Relaxed structures: Zn0.5Cd0.5Se/Zn0.375Cd0.4375Mg0.1875Se on InP(001)

Each layer is strained to the substrate's lattice, and an alloy is one quasirandom cell.

Bulk Zn0.375Cd0.4375Mg0.1875Se, strained in its (001) plane (7 Cd, 3 Mg, 16 Se and 6 Zn atoms), relaxed in r2SCAN+rVV10:
32
Lattice="8.3226 0 0 0 8.3226 0 0 0 11.8553" pbc="T T T"
Cd 4.187 0.021 0.691
Zn 8.289 0.019 0.689
Zn 4.194 4.138 0.674
Zn 8.291 4.141 0.679
Se 2.08 4.108 1.988
Se 6.242 4.099 2.047
Se 1.958 0.055 2.126
Se 6.361 0.059 2.182
Mg 2.033 2.131 3.642
Cd 2.029 6.195 3.614
Cd 6.283 6.195 3.629
Mg 6.289 2.129 3.664
Se 4.166 2.082 5.06
Se 8.314 2.206 5.21
Se 4.158 6.239 5.166
Se 8.314 6.125 5.301
Cd 4.215 0.031 6.72
Cd 8.282 0.026 6.719
Cd 4.216 4.127 6.732
Zn 8.29 4.138 6.731
Se 1.973 4.104 8.118
Se 2.088 0.062 8.252
Se 6.367 4.154 8.283
Se 6.248 8.321 8.408
Mg 2.031 2.129 9.707
Zn 6.277 2.112 9.704
Cd 2.041 6.201 9.696
Zn 6.282 6.203 9.707
Se 4.217 2.196 11.04
Se 4.268 6.128 11.108
Se 8.253 2.078 11.168
Se 8.218 6.242 11.228

A superlattice of the two layers (22 Cd, 5 Mg, 48 Se and 21 Zn atoms), relaxed in r2SCAN:
96
Lattice="8.3226 0 0 0 8.3226 0 0 0 35.3753" pbc="T T T"
Zn 0.029 0.039 0.77
Cd 4.119 0.047 0.785
Cd 0.035 4.119 0.814
Cd 4.12 4.115 0.786
Se 6.356 0.118 2.196
Se 1.955 0.01 2.307
Se 6.231 4.06 2.349
Se 2.086 4.161 2.456
Zn 2.044 2.045 3.722
Zn 6.281 2.044 3.713
Zn 2.045 6.287 3.72
Cd 6.286 6.299 3.737
Se 4.162 1.96 4.999
Se 0.002 2.08 5.12
Se 4.042 6.354 5.126
Se 0.127 6.243 5.245
Zn 0.035 0.038 6.519
Zn 4.122 0.038 6.515
Zn 0.034 4.123 6.53
Cd 4.116 4.115 6.534
Se 6.241 0.006 7.788
Se 2.079 0.124 7.914
Se 6.357 4.164 7.93
Se 1.953 4.052 8.057
Zn 2.046 2.039 9.453
Cd 6.293 2.032 9.478
Cd 2.038 6.299 9.456
Cd 6.292 6.301 9.469
Se 4.044 2.072 10.862
Se 0.132 1.929 11
Se 4.161 6.247 11.003
Se 0.007 6.38 11.14
Cd 0.044 4.111 12.478
Cd 4.096 4.111 12.532
Zn 0.044 0.038 12.585
Cd 4.107 0.046 12.554
Se 6.34 0.13 13.978
Se 6.252 4.038 14.031
Se 1.978 0.003 14.125
Se 2.047 4.166 14.18
Cd 6.281 6.256 15.449
Zn 2.046 2.076 15.491
Zn 6.278 2.074 15.475
Zn 2.043 6.254 15.502
Se 4.163 2.148 16.768
Se -0.001 2.068 16.883
Se 4.062 6.167 16.881
Se 0.098 6.256 16.997
Zn 4.131 4.126 18.233
Zn 0.028 0.033 18.301
Cd 4.139 0.033 18.346
Zn 0.023 4.13 18.26
Se 2.082 4.072 19.635
Se 6.233 4.101 19.56
Se 6.374 0.053 19.741
Se 1.949 0.07 19.812
Mg 6.277 2.136 21.207
Cd 2.026 6.175 21.23
Cd 6.281 6.177 21.185
Mg 2.035 2.131 21.303
Se 4.191 2.085 22.658
Se 8.278 2.21 22.796
Se 4.175 6.236 22.752
Se 8.293 6.122 22.889
Cd 4.222 0.026 24.31
Cd 8.275 0.029 24.304
Cd 4.223 4.133 24.327
Zn 8.285 4.138 24.319
Se 1.972 4.096 25.702
Se 2.087 0.058 25.838
Se 6.37 4.157 25.874
Se 6.248 0 26.007
Mg 2.042 2.124 27.291
Zn 6.281 2.119 27.294
Cd 2.037 6.193 27.285
Zn 6.282 6.2 27.296
Se 4.222 2.22 28.629
Se 4.27 6.105 28.696
Se 8.26 2.091 28.754
Se 8.212 6.233 28.82
Cd 4.202 0.019 30.086
Zn 8.281 0.022 30.115
Zn 8.285 4.141 30.147
Zn 4.207 4.138 30.158
Se 1.974 0.048 31.501
Se 2.073 4.115 31.456
Se 6.349 0.063 31.603
Se 6.258 4.098 31.557
Mg 2.04 2.084 33.032
Cd 2.028 6.234 33.042
Mg 6.29 2.084 33.14
Cd 6.288 6.233 33.107
Se 4.13 2.086 34.482
Se 0.045 1.987 34.63
Se 4.138 6.238 34.618
Se 0.019 6.335 34.759
